Relaxed point defects in HgZn3Te4 (Pmn21)

Each is one defect in a periodic cell, named by the atoms that it adds and removes. Nearby atoms may have rearranged, and its site needn't be the most stable one. Unless it was free, the lattice is the bulk crystal's, which may come from another functional.

One Te vacancy (Hg6Te23Zn18, charge +2), relaxed in r2SCAN+rVV10:
47
Lattice="0 7.551 -7.1916 8.721 0 -7.1916 -8.721 -7.551 -7.1916" pbc="T T T"
Zn -0.003 -1.906 -17.86
Zn 2.719 2.858 -17.847
Te -0.002 -1.386 -15.36
Te 2.283 2.576 -15.345
Te -4.364 -1.235 -15.112
Hg -0.037 -6.315 -15.024
Zn 6.492 4.982 -14.47
Zn -2.188 -2.513 -14.419
Zn 2.17 -2.53 -14.429
Zn -4.348 1.288 -14.401
Hg 0.002 1.268 -14.353
Zn 4.364 1.302 -14.399
Te -4.409 -6.223 -11.816
Te -2.005 -2.552 -11.798
Te -6.544 -2.528 -11.806
Te 2.074 -2.518 -11.805
Te -4.303 1.323 -11.781
Te 4.34 1.385 -11.786
Te 2.083 5.003 -11.777
Te 6.563 5.001 -11.828
Te 0.031 1.237 -11.575
Zn -6.543 -5.006 -10.876
Zn 6.493 2.542 -10.86
Hg 4.397 -1.227 -10.763
Zn -2.141 2.522 -10.825
Zn 2.192 2.555 -10.835
Zn -2.716 -4.713 -10.659
Hg -4.267 -1.281 -10.656
Zn 0.032 -1.263 -10.734
Hg 4.314 6.274 -10.678
Te -6.386 -4.966 -8.21
Te -2.276 -4.967 -8.155
Te -2.275 2.539 -8.204
Te 2.246 2.536 -8.204
Te 6.351 2.617 -8.207
Te 0.005 6.066 -8.174
Te -0.002 -1.402 -8.143
Te 4.348 -1.244 -7.971
Te -4.355 -1.241 -7.904
Zn 4.306 1.271 -7.254
Zn -2.18 -2.517 -7.172
Zn 2.173 -2.511 -7.199
Hg -0.025 1.24 -7.161
Zn 2.196 4.968 -7.243
Te -2.076 -2.58 -4.563
Te -0.021 1.248 -4.359
Zn 0.001 -1.308 -3.623

One Te vacancy (Hg6Te23Zn18, charge -2), loosely relaxed in r2SCAN+rVV10:
47
Lattice="0 7.551 -7.1916 8.721 0 -7.1916 -8.721 -7.551 -7.1916" pbc="T T T"
Te 0.205 1.391 -18.703
Zn 0.141 -1.214 -17.94
Te 2.349 2.591 -15.516
Te 0.171 -1.443 -15.287
Te -4.279 -1.299 -15.118
Zn -2.057 -2.545 -14.405
Zn -4.296 1.251 -14.408
Hg 0.182 1.299 -14.355
Zn 6.485 4.99 -14.407
Hg 0.019 -6.389 -14.299
Zn 4.264 1.336 -14.274
Zn 2.242 -2.833 -14.218
Zn 2.226 -4.165 -12.139
Te -4.254 -6.154 -11.805
Te -6.529 -2.536 -11.767
Te -4.427 1.511 -11.793
Te -1.897 -2.496 -11.739
Te 4.359 1.221 -11.665
Te 2.086 5.016 -11.716
Te 6.739 5.016 -11.749
Te 0.001 1.309 -11.519
Zn -6.496 -5.063 -10.94
Hg 2.661 -1.587 -10.879
Zn -2.212 2.643 -10.855
Zn -2.064 -4.989 -10.817
Zn 2.269 2.54 -10.807
Zn 6.495 2.523 -10.823
Hg -4.254 -1.117 -10.675
Hg 4.423 6.294 -10.749
Zn 0.072 -1.157 -10.598
Te -6.403 -5.173 -8.338
Te -2.209 -5.01 -8.166
Te -2.311 2.515 -8.175
Te 6.494 2.545 -8.165
Te 0.009 6.083 -8.172
Te 4.382 -1.29 -8.121
Te 2.314 2.512 -8.141
Te 0.004 -1.449 -7.999
Te -4.408 -1.295 -7.863
Zn 2.307 -2.609 -7.161
Zn 4.414 1.169 -7.244
Hg -0.04 1.255 -7.157
Zn 2.205 4.98 -7.214
Zn -2.215 -2.582 -7.049
Te -2.371 -2.439 -4.435
Te -0.008 1.22 -4.35
Zn -0.122 -1.37 -3.644

One Te vacancy (Hg6Te23Zn18, charge +1, atomic moments summing to 0.5 μB), relaxed in r2SCAN+rVV10:
47
Lattice="0 7.551 -7.1916 8.721 0 -7.1916 -8.721 -7.551 -7.1916" pbc="T T T"
Zn -0.009 -1.829 -17.947
Zn 2.663 2.842 -17.915
Te -0.015 -1.405 -15.405
Te 2.28 2.535 -15.387
Te -4.399 -1.248 -15.146
Zn -2.236 -2.598 -14.556
Zn 2.181 -2.587 -14.518
Zn -4.395 1.318 -14.492
Zn 6.536 4.973 -14.487
Hg -0.028 1.228 -14.366
Zn 4.381 1.294 -14.407
Hg 0.035 -6.375 -13.778
Te -4.43 -6.184 -11.854
Te -2.027 -2.499 -11.884
Te 2.075 -2.503 -11.862
Te -6.536 -2.532 -11.834
Te -4.291 1.362 -11.842
Te 4.372 1.415 -11.785
Te 2.053 5.022 -11.808
Te 6.539 4.961 -11.825
Te 0.039 1.253 -11.59
Zn -6.539 -4.98 -10.804
Zn -2.675 -4.685 -10.76
Zn 0.023 -1.268 -10.776
Hg 4.38 -1.217 -10.777
Zn 6.55 2.52 -10.763
Zn -2.14 2.56 -10.846
Zn 2.214 2.583 -10.847
Hg -4.266 -1.228 -10.702
Hg 4.294 6.313 -10.728
Te -6.524 -5.043 -8.175
Te -2.277 -4.987 -8.227
Te -0.017 -1.415 -8.184
Te -2.26 2.522 -8.224
Te 2.256 2.527 -8.223
Te 6.54 2.482 -8.135
Te -0.027 6.194 -8.131
Te 4.348 -1.262 -7.973
Te -4.354 -1.25 -7.94
Zn 2.161 -2.546 -7.251
Zn 4.363 1.304 -7.315
Zn 2.109 4.971 -7.294
Zn -2.189 -2.56 -7.205
Hg -0.007 1.214 -7.142
Te -2.06 -2.542 -4.577
Te 0.009 1.266 -4.366
Zn 0.009 -1.244 -3.569

One Zn vacancy (Hg6Te24Zn17, charge -1, atomic moments summing to 0.7 μB), relaxed in r2SCAN+rVV10:
47
Lattice="0 7.551 -7.1916 8.721 0 -7.1916 -8.721 -7.551 -7.1916" pbc="T T T"
Te 0.021 1.237 -18.735
Zn 0.035 -1.297 -17.98
Zn 2.205 2.618 -18.043
Te 0.003 -1.377 -15.366
Te 2.274 2.571 -15.389
Te -4.346 -1.26 -15.122
Zn 2.181 -2.546 -14.372
Zn -4.347 1.293 -14.395
Zn 4.351 1.305 -14.41
Zn 6.49 4.996 -14.428
Hg -0.01 -6.305 -14.344
Zn -2.16 -2.563 -14.346
Hg 0.005 1.304 -14.239
Te -4.342 -6.137 -11.79
Te -6.576 -2.537 -11.77
Te -1.858 -2.51 -11.752
Te 1.892 -2.508 -11.779
Te -4.328 1.414 -11.765
Te 4.322 1.405 -11.773
Te 2.063 5.038 -11.784
Te 6.654 4.993 -11.784
Te 0.017 1.103 -11.496
Zn 2.083 2.555 -10.864
Zn -6.529 -5.003 -10.827
Zn -2.16 -4.937 -10.845
Hg -4.191 -1.281 -10.774
Hg 4.234 -1.297 -10.811
Zn -2.068 2.537 -10.846
Zn 6.524 2.536 -10.831
Hg 4.374 6.315 -10.742
Te -0.026 -1.433 -8.388
Te -6.438 -5.002 -8.185
Te -2.271 -4.984 -8.194
Te 2.235 2.549 -8.198
Te -2.256 2.553 -8.188
Te 6.434 2.554 -8.192
Te -0.015 6.146 -8.163
Te 4.311 -1.255 -7.973
Te -4.349 -1.248 -7.95
Zn -2.1 -2.508 -7.229
Zn 2.045 -2.503 -7.242
Hg -0.021 1.052 -7.205
Zn 4.319 1.286 -7.243
Zn 2.165 4.987 -7.219
Te -2.117 -2.546 -4.577
Te 0.003 1.262 -4.38
Zn -0.024 -1.264 -3.608

One interstitial Te atom (Hg6Te25Zn18, charge -2), loosely relaxed in r2SCAN+rVV10:
49
Lattice="0 7.551 -7.1916 8.721 0 -7.1916 -8.721 -7.551 -7.1916" pbc="T T T"
Te 0.063 1.327 -18.839
Zn 0.089 -1.209 -18.145
Zn 2.303 2.398 -17.965
Te 0.121 -1.32 -15.519
Te -4.355 -1.26 -15.28
Te 2.23 2.708 -15.333
Zn -4.342 1.289 -14.858
Zn -2.053 -2.476 -14.596
Hg 0.159 -6.219 -14.446
Hg -0.075 1.296 -14.391
Zn 6.521 5.204 -14.44
Zn 2.166 -2.501 -14.34
Zn 4.356 1.566 -14.331
Te -4.376 2.122 -12.407
Te -6.615 -2.364 -12.032
Te -2.047 -2.36 -12.032
Te -4.331 -6.036 -11.887
Te 2.06 5.165 -11.857
Te 6.66 5.124 -11.825
Te 2.024 -2.501 -11.705
Te 4.317 1.556 -11.697
Te -0.018 1.345 -11.57
Zn -6.56 -4.775 -11.081
Zn -2.071 -4.778 -11.064
Zn -0.037 -1.198 -10.893
Hg 4.394 -1.216 -10.901
Zn 2.119 2.721 -10.863
Zn 6.527 2.681 -10.852
Hg 4.375 6.428 -10.866
Zn -2.33 2.32 -10.751
Te -4.332 0.178 -10.132
Hg -4.317 -3.029 -9.959
Te -6.458 -4.868 -8.414
Te -2.185 -4.901 -8.392
Te 2.234 2.614 -8.253
Te -0.048 6.275 -8.297
Te -0.091 -1.295 -8.244
Te 6.496 2.605 -8.244
Te -2.27 2.77 -8.153
Te 4.325 -1.121 -8.038
Te -4.332 -1.081 -7.485
Zn 2.061 5.069 -7.383
Zn 2.109 -2.378 -7.297
Zn 4.359 1.404 -7.308
Hg -0.06 1.323 -7.213
Zn -2.157 -2.546 -7.135
Te -1.983 -2.558 -4.509
Te -0.025 1.385 -4.433
Zn -0.02 -1.117 -3.709

One interstitial Te atom (Hg6Te25Zn18, charge -1, atomic moments summing to 0.6 μB), loosely relaxed in r2SCAN+rVV10:
49
Lattice="0 7.551 -7.1916 8.721 0 -7.1916 -8.721 -7.551 -7.1916" pbc="T T T"
Te 0.094 1.275 -18.868
Zn 0.091 -1.219 -18.074
Zn 2.118 2.721 -18.057
Te 0.051 -1.291 -15.46
Te 2.228 2.686 -15.414
Te -4.354 -1.211 -15.226
Zn -4.379 1.335 -14.769
Zn -2.121 -2.479 -14.562
Hg 0.105 -6.191 -14.478
Zn 4.352 1.44 -14.515
Zn 2.117 -2.469 -14.355
Hg -0.08 1.353 -14.417
Zn 6.561 5.211 -14.407
Te -4.463 2.203 -12.327
Te -1.929 -2.554 -11.982
Te -6.667 -2.496 -11.965
Te -4.36 -6.081 -11.852
Te 2.092 5.111 -11.86
Te 4.317 1.527 -11.828
Te 6.682 5.105 -11.79
Te 2.002 -2.323 -11.732
Te -0.058 1.372 -11.604
Zn -2.068 -4.971 -11.016
Zn -6.612 -4.915 -11.028
Hg 4.44 -1.157 -10.871
Zn 6.492 2.637 -10.875
Zn 2.143 2.653 -10.892
Zn -0.101 -1.123 -10.819
Hg 4.384 6.372 -10.834
Zn -2.296 2.446 -10.739
Hg -4.291 -2.721 -10.244
Te -4.195 0.257 -10.24
Te -2.249 -4.888 -8.38
Te -6.458 -4.836 -8.392
Te 2.264 2.601 -8.267
Te 6.46 2.611 -8.256
Te -0.058 -1.29 -8.205
Te 0.019 6.267 -8.243
Te -2.256 2.782 -8.129
Te 4.354 -1.143 -8.027
Te -4.31 -1.23 -7.555
Zn 2.141 5.05 -7.356
Zn 2.145 -2.417 -7.302
Zn 4.356 1.37 -7.274
Hg -0.038 1.348 -7.206
Zn -2.094 -2.556 -7.104
Te -1.97 -2.536 -4.489
Te -0.059 1.31 -4.421
Zn 0.041 -1.179 -3.663

One interstitial Hg atom (Hg7Te24Zn18, charge +2), loosely relaxed in r2SCAN+rVV10:
49
Lattice="0 7.551 -7.1916 8.721 0 -7.1916 -8.721 -7.551 -7.1916" pbc="T T T"
Te 0.024 1.286 -18.723
Zn 0.04 -1.249 -18.158
Zn 2.276 2.55 -18.129
Te 0.025 -1.712 -15.514
Te 2.627 2.684 -15.462
Hg 0.002 2.47 -15.293
Te -4.345 -1.378 -15.159
Hg 0.002 -6.407 -14.358
Zn -2.219 -2.681 -14.404
Zn 2.24 -2.696 -14.388
Zn 6.56 4.962 -14.369
Zn -4.409 1.063 -14.336
Zn 4.453 1.177 -14.259
Hg 0.023 0.12 -13.596
Te -4.392 -6.198 -11.79
Te -6.611 -2.606 -11.763
Te -2.039 -2.541 -11.781
Te 2.114 -2.529 -11.771
Te -4.318 1.299 -11.764
Te 6.674 4.955 -11.751
Te 4.41 1.35 -11.69
Te 2.113 4.983 -11.735
Te 0.04 1.233 -11.214
Zn -2.24 -5.007 -10.949
Zn -6.539 -5.058 -10.791
Zn -2.256 2.539 -10.76
Zn 6.594 2.516 -10.784
Zn 2.312 2.577 -10.774
Hg 4.417 6.287 -10.762
Hg -4.35 -1.338 -10.731
Hg 4.411 -1.293 -10.681
Zn 0.032 -1.416 -10.621
Te -2.61 -4.886 -8.289
Te -6.403 -5.121 -8.153
Te 2.283 2.504 -8.152
Te 6.471 2.464 -8.166
Te -2.271 2.512 -8.13
Te 0.019 6.075 -8.143
Te -0.001 -1.477 -8.035
Te -4.409 -1.257 -7.941
Te 4.431 -1.235 -7.909
Zn 4.365 1.276 -7.206
Zn 2.174 4.937 -7.191
Zn -2.269 -2.491 -7.122
Zn 2.271 -2.455 -7.133
Hg 0.017 1.227 -7.101
Te -2.059 -2.604 -4.531
Te 0.021 1.191 -4.321
Zn 0.027 -1.328 -3.568

One interstitial Hg atom (Hg7Te24Zn18, charge +1, atomic moments summing to 0.6 μB), relaxed in r2SCAN+rVV10:
49
Lattice="0 7.551 -7.1916 8.721 0 -7.1916 -8.721 -7.551 -7.1916" pbc="T T T"
Te 0.033 1.268 -18.709
Zn 2.29 2.562 -18.165
Zn 0.04 -1.268 -18.085
Te 2.669 2.761 -15.557
Te 0.021 -1.81 -15.51
Te -4.34 -1.361 -15.153
Hg -0.023 2.4 -15.244
Zn -2.218 -2.681 -14.409
Zn 2.247 -2.689 -14.41
Zn -4.349 1.105 -14.365
Zn 6.549 4.963 -14.372
Hg -0.001 -6.389 -14.347
Zn 4.394 1.244 -14.308
Hg 0.047 0.205 -13.643
Te -4.39 -6.214 -11.788
Te -6.607 -2.598 -11.755
Te -2.047 -2.547 -11.792
Te 2.113 -2.522 -11.795
Te -4.291 1.31 -11.783
Te 6.677 4.958 -11.756
Te 4.394 1.355 -11.719
Te 2.108 4.949 -11.735
Te 0.041 1.183 -11.105
Zn -2.228 -5.014 -10.959
Zn -6.529 -5.052 -10.777
Zn 6.585 2.513 -10.795
Hg 4.408 6.267 -10.759
Hg -4.342 -1.318 -10.722
Hg 4.401 -1.291 -10.692
Zn -2.219 2.511 -10.724
Zn 2.284 2.535 -10.749
Zn 0.027 -1.438 -10.627
Te -2.701 -4.787 -8.365
Te 6.452 2.457 -8.17
Te -6.411 -5.134 -8.14
Te -2.243 2.511 -8.093
Te 2.3 2.516 -8.125
Te 0.015 6.077 -8.139
Te 0 -1.492 -8.026
Te -4.411 -1.218 -7.932
Te 4.418 -1.237 -7.913
Zn 4.368 1.262 -7.199
Zn 2.177 4.951 -7.181
Zn -2.272 -2.487 -7.117
Zn 2.263 -2.485 -7.138
Hg 0.032 1.213 -7.102
Te -2.06 -2.622 -4.522
Te 0.029 1.189 -4.308
Zn 0.029 -1.339 -3.57

Te in place of one Zn atom (Hg6Te25Zn17, charge +2), relaxed in r2SCAN+rVV10:
48
Lattice="0 7.551 -7.1916 8.721 0 -7.1916 -8.721 -7.551 -7.1916" pbc="T T T"
Te 0.021 1.219 -18.776
Zn 0.003 -1.298 -17.988
Zn 2.194 2.438 -18
Te 2.29 2.538 -15.392
Te -0.013 -1.41 -15.341
Te -4.377 -1.251 -15.174
Zn -2.22 -2.571 -14.503
Zn 2.167 -2.574 -14.509
Hg -0.016 1.244 -14.455
Hg -0.022 -6.349 -14.388
Zn -4.39 1.261 -14.446
Zn 4.349 1.286 -14.391
Zn 6.558 5.01 -14.398
Te -4.393 -6.16 -11.782
Te -2.336 -2.735 -11.837
Te 2.354 -2.655 -11.845
Te -6.676 -2.576 -11.802
Te -4.356 1.368 -11.816
Te 4.373 1.447 -11.783
Te 2.114 5.04 -11.799
Te 6.657 4.995 -11.774
Te 0.001 1.61 -11.642
Zn -2.182 -5.174 -10.804
Zn -6.545 -5.006 -10.813
Te -0.007 -1.302 -10.833
Zn -2.302 2.569 -10.755
Zn 2.279 2.632 -10.778
Zn 6.564 2.563 -10.817
Hg 4.399 6.315 -10.781
Hg -4.518 -1.197 -10.715
Hg 4.528 -1.101 -10.691
Te -6.463 -5.028 -8.189
Te -2.302 -5.014 -8.202
Te 6.446 2.529 -8.198
Te -2.304 2.562 -8.166
Te 2.307 2.562 -8.178
Te 0.001 6.125 -8.194
Te 0.012 -1.371 -7.941
Te -4.362 -1.238 -7.942
Te 4.388 -1.238 -7.935
Zn -2.26 -2.606 -7.21
Zn 2.273 -2.599 -7.217
Zn 4.363 1.293 -7.201
Zn 2.168 5.021 -7.239
Hg 0.003 1.46 -7.091
Te -2.071 -2.577 -4.585
Te 0.004 1.232 -4.329
Zn 0.02 -1.301 -3.612

Hg in place of one Te atom (Hg7Te23Zn18, charge -2), relaxed in r2SCAN+rVV10:
48
Lattice="0 7.551 -7.1916 8.721 0 -7.1916 -8.721 -7.551 -7.1916" pbc="T T T"
Te -0.072 1.153 -18.766
Zn 0.061 -1.367 -18.047
Zn 1.757 2.744 -17.723
Te 0.079 -1.379 -15.415
Te 2.253 2.476 -15.164
Te -4.262 -1.272 -15.031
Zn 2.352 -2.574 -14.863
Hg -0.006 -6.329 -14.384
Zn -2.023 -2.602 -14.368
Zn 4.39 1.23 -14.352
Zn -4.404 1.319 -14.372
Zn 6.481 5.023 -14.399
Hg -0.053 1.226 -14.115
Hg 2.435 -3.093 -12.434
Te -4.344 -6.144 -11.819
Te -6.471 -2.501 -11.77
Te 4.328 1.485 -11.757
Te 6.634 5 -11.762
Te -1.662 -2.521 -11.745
Te -4.574 1.606 -11.749
Te 2.042 5.131 -11.654
Te -0.149 1.292 -11.377
Zn -6.589 -5.035 -11.012
Hg -3.943 -1.009 -10.948
Zn 2.07 2.635 -10.877
Zn -2.264 2.775 -10.944
Zn -2.194 -4.95 -10.848
Hg 2.64 -0.704 -10.787
Zn 6.535 2.544 -10.831
Hg 4.406 6.356 -10.647
Zn 0.753 -2.485 -10.404
Te -6.465 -5.119 -8.397
Te -2.285 -5.03 -8.176
Te 2.295 2.529 -8.195
Te 6.426 2.531 -8.193
Te -2.345 2.592 -8.241
Te -0.006 6.115 -8.187
Te 4.348 -1.31 -8.104
Te -4.193 -1.23 -8.146
Te 0.025 -1.534 -8.039
Zn 4.344 1.147 -7.253
Hg -0.079 1.225 -7.349
Zn 2.185 4.982 -7.207
Zn 2.269 -2.543 -7.069
Zn -2.173 -2.618 -7.048
Te -2.494 -2.304 -4.477
Te -0.063 1.242 -4.49
Zn -0.217 -1.31 -3.667

Hg in place of one Te atom (Hg7Te23Zn18, charge -4), relaxed in r2SCAN+rVV10:
48
Lattice="0 7.551 -7.1916 8.721 0 -7.1916 -8.721 -7.551 -7.1916" pbc="T T T"
Te 0.006 1.277 -18.729
Zn -0.039 -1.299 -18.041
Zn 2.214 2.587 -17.997
Te -0.085 -1.38 -15.412
Te 2.35 2.735 -15.382
Te -4.408 -1.315 -15.088
Zn 2.11 -2.581 -14.559
Zn -2.259 -2.615 -14.479
Zn 4.347 1.276 -14.538
Hg 0.03 1.394 -14.511
Zn 6.538 4.815 -14.456
Hg -0.049 -6.353 -14.376
Zn -4.319 1.21 -14.379
Te 2.186 -2.572 -11.96
Te -2.04 -2.545 -11.899
Te -4.346 -6.016 -11.815
Te -6.641 -2.535 -11.767
Te 4.341 1.391 -11.837
Te 2.06 5.015 -11.807
Te 6.612 4.979 -11.791
Te -4.323 1.408 -11.742
Te 0.054 1.352 -11.658
Zn 0.16 -1.197 -11.053
Zn 6.525 2.528 -10.853
Zn -6.55 -4.995 -10.8
Zn -2.174 -4.939 -10.776
Zn 2.242 2.597 -10.753
Hg 4.27 6.411 -10.759
Hg -4.273 -1.279 -10.745
Hg 4.39 -1.238 -10.658
Zn -2.146 2.53 -10.675
Hg -0.145 -2.156 -8.799
Te -6.425 -5.077 -8.173
Te -2.369 -4.936 -8.162
Te 2.065 2.418 -8.154
Te 6.384 2.516 -8.222
Te -2.085 2.34 -8.082
Te 0.013 6.068 -8.096
Te -4.421 -1.307 -7.953
Te 4.433 -1.247 -7.847
Zn 4.244 1.331 -7.256
Zn 1.915 -2.014 -7.245
Zn 2.177 4.841 -7.23
Zn -1.999 -2.203 -7.095
Hg -0.014 -0.04 -6.946
Te -2.059 -2.572 -4.463
Te 0.012 1.268 -4.245
Zn 0.039 -1.271 -3.524

Hg in place of one Te atom (Hg7Te23Zn18, charge -1, atomic moments summing to 0.5 μB), relaxed in r2SCAN+rVV10:
48
Lattice="0 7.551 -7.1916 8.721 0 -7.1916 -8.721 -7.551 -7.1916" pbc="T T T"
Te -0.03 1.115 -18.773
Zn 0.022 -1.413 -18.103
Zn 2.115 2.357 -17.897
Te 0.015 -1.378 -15.477
Te 2.266 2.574 -15.302
Te -4.3 -1.284 -15.102
Zn 2.212 -2.554 -14.66
Hg 0.034 -6.337 -14.391
Zn -2.077 -2.559 -14.41
Zn -4.357 1.278 -14.434
Zn 4.341 1.284 -14.375
Zn 6.514 4.971 -14.444
Hg -0.008 1.218 -14.316
Hg 1.845 -3.126 -12.214
Te -4.295 -6.135 -11.8
Te -6.503 -2.559 -11.788
Te -1.689 -2.55 -11.78
Te -4.386 1.406 -11.798
Te 4.367 1.375 -11.761
Te 6.609 4.934 -11.807
Te 2.041 5.084 -11.715
Te -0.051 1.349 -11.518
Zn -6.524 -5.057 -10.921
Hg -4.054 -1.229 -10.856
Zn 2.21 2.61 -10.877
Zn -2.246 2.692 -10.86
Zn -2.119 -4.984 -10.81
Zn 6.533 2.508 -10.8
Hg 4.4 6.334 -10.718
Zn 0.332 -1.15 -10.63
Hg 2.926 -0.955 -10.623
Te -6.424 -5.073 -8.305
Te -2.267 -4.973 -8.17
Te -2.295 2.532 -8.211
Te 2.293 2.522 -8.204
Te 6.458 2.544 -8.166
Te 0.001 6.103 -8.186
Te -0.041 -1.449 -8.039
Te 4.378 -1.268 -8.032
Te -4.321 -1.234 -8.045
Hg -0.023 1.243 -7.179
Zn 4.367 1.217 -7.234
Zn 2.185 4.97 -7.228
Zn 2.227 -2.47 -7.143
Zn -2.245 -2.561 -7.038
Te -2.46 -2.397 -4.441
Te -0.013 1.222 -4.372
Zn -0.189 -1.353 -3.651

Zn in place of one Te atom (Hg6Te23Zn19, charge -2), relaxed in r2SCAN+rVV10:
48
Lattice="0 7.551 -7.1916 8.721 0 -7.1916 -8.721 -7.551 -7.1916" pbc="T T T"
Te -0.067 1.145 -18.749
Zn 0.078 -1.37 -18.005
Zn 1.84 2.704 -17.798
Te 0.132 -1.398 -15.376
Te 2.254 2.504 -15.207
Te -4.246 -1.256 -15.023
Zn 2.367 -2.584 -14.544
Hg 0.02 -6.317 -14.365
Zn -1.999 -2.58 -14.36
Zn -4.412 1.342 -14.409
Zn 4.39 1.253 -14.382
Zn 6.483 5.053 -14.422
Hg -0.045 1.219 -14.146
Zn 2.395 -3.104 -12.264
Te -4.33 -6.139 -11.81
Te -6.453 -2.484 -11.755
Te 4.333 1.522 -11.777
Te -4.55 1.639 -11.772
Te 6.654 5.009 -11.773
Te -1.652 -2.512 -11.733
Te 2.063 5.143 -11.661
Te -0.102 1.275 -11.394
Zn -6.561 -5.012 -10.975
Hg 2.768 -0.797 -11.009
Hg -3.954 -0.99 -10.897
Zn 2.082 2.65 -10.873
Zn -2.212 2.769 -10.931
Zn -2.181 -4.943 -10.837
Zn 6.553 2.555 -10.822
Hg 4.43 6.355 -10.638
Zn 0.799 -2.497 -10.442
Te -6.468 -5.065 -8.364
Te -2.272 -5.002 -8.168
Te 6.447 2.547 -8.184
Te -2.318 2.603 -8.238
Te 2.316 2.552 -8.195
Te 0.014 6.128 -8.182
Te 0.074 -1.511 -8.084
Te 4.352 -1.282 -8.138
Te -4.221 -1.231 -8.103
Hg -0.047 1.245 -7.338
Zn 4.365 1.165 -7.249
Zn 2.204 5 -7.191
Zn -2.141 -2.567 -7.077
Zn 2.296 -2.525 -7.076
Te -2.443 -2.314 -4.491
Te -0.034 1.262 -4.48
Zn -0.184 -1.287 -3.66

Zn in place of one Te atom (Hg6Te23Zn19, charge -4), loosely relaxed in r2SCAN+rVV10:
48
Lattice="0 7.551 -7.1916 8.721 0 -7.1916 -8.721 -7.551 -7.1916" pbc="T T T"
Te 0.191 1.227 -18.705
Zn -0.243 -1.244 -18.071
Zn 2.545 2.767 -18.111
Te 0.085 -1.362 -15.498
Te 2.293 2.572 -15.32
Te -4.299 -1.274 -14.984
Zn 2.504 -2.311 -14.356
Zn 6.514 5.047 -14.36
Hg 0.125 -6.189 -14.292
Zn -1.956 -2.523 -14.338
Hg 0.001 1.199 -14.337
Zn -4.344 1.34 -14.296
Zn 4.349 1.276 -14.308
Zn 1.638 -2.9 -12.293
Te -7.02 -2.631 -11.888
Te -1.004 -2.64 -11.861
Te -4.247 -6.013 -11.756
Te -4.279 1.067 -11.707
Te 4.353 1.239 -11.681
Te 6.388 5.023 -11.738
Te 1.942 5.126 -11.666
Te 0.017 1.496 -11.535
Hg -4.041 -2.5 -11.237
Zn -6.565 -5 -10.871
Zn -2.342 2.63 -10.916
Zn 2.32 2.651 -10.888
Zn -1.944 -4.869 -10.786
Zn 0.83 -0.892 -10.756
Zn 6.437 2.544 -10.828
Hg 4.215 6.526 -10.597
Hg 3.188 -1.999 -10.457
Te -4.24 -1.083 -8.309
Te -6.351 -4.938 -8.25
Te -2.244 -4.917 -8.162
Te 2.269 2.546 -8.21
Te -2.315 2.64 -8.208
Te 6.486 2.579 -8.159
Te -0.064 6.22 -8.176
Te 0.012 -1.388 -8.144
Te 4.333 -1.232 -7.901
Zn 2.097 4.99 -7.251
Zn -2.299 -2.407 -7.184
Hg -0.1 1.247 -7.174
Zn 4.359 1.315 -7.207
Zn 2.147 -2.537 -7.091
Te -2.52 -2.435 -4.532
Te -0.072 1.221 -4.346
Zn -0.333 -1.332 -3.628

Zn in place of one Te atom (Hg6Te23Zn19, charge +1, atomic moments summing to 0.6 μB), relaxed in r2SCAN+rVV10:
48
Lattice="0 7.551 -7.1916 8.721 0 -7.1916 -8.721 -7.551 -7.1916" pbc="T T T"
Te -0.078 1.2 -18.777
Zn 0.005 -1.324 -18.012
Zn 2.065 2.376 -17.959
Te -0.007 -1.342 -15.362
Te 2.28 2.583 -15.352
Te -4.33 -1.243 -15.111
Zn 2.241 -2.527 -15.019
Hg -0.087 -6.353 -14.394
Zn -2.163 -2.559 -14.416
Zn -4.344 1.282 -14.38
Zn 4.354 1.337 -14.375
Zn 6.531 5.019 -14.429
Hg 0.001 1.312 -14.318
Te -6.588 -2.541 -11.752
Te -1.983 -2.55 -11.774
Te 4.365 1.436 -11.768
Te -4.388 1.48 -11.755
Te 6.647 4.973 -11.788
Te -4.371 -6.153 -11.75
Te 2.095 5.018 -11.736
Te 0.045 1.238 -11.526
Zn 2.012 -2.733 -11.237
Hg 4.088 -1.269 -10.952
Zn -6.541 -5.016 -10.819
Zn -2.213 -5.002 -10.803
Hg -4.294 -1.181 -10.781
Zn 6.559 2.539 -10.812
Zn -2.164 2.553 -10.788
Zn 2.218 2.577 -10.781
Hg 4.4 6.304 -10.726
Zn -0.1 -1.199 -10.647
Te -6.457 -5.066 -8.164
Te -2.282 -4.992 -8.175
Te -2.268 2.554 -8.171
Te 2.296 2.555 -8.153
Te 6.419 2.569 -8.185
Te 0.029 6.12 -8.165
Te 0.057 -1.402 -8.081
Te 4.4 -1.221 -8.02
Te -4.274 -1.214 -7.933
Zn 2.287 -2.501 -7.156
Zn 4.356 1.266 -7.182
Zn 2.203 5.004 -7.201
Zn -2.122 -2.591 -7.142
Hg 0.003 1.296 -7.126
Te -2.124 -2.557 -4.519
Te 0.004 1.238 -4.334
Zn -0.008 -1.296 -3.6
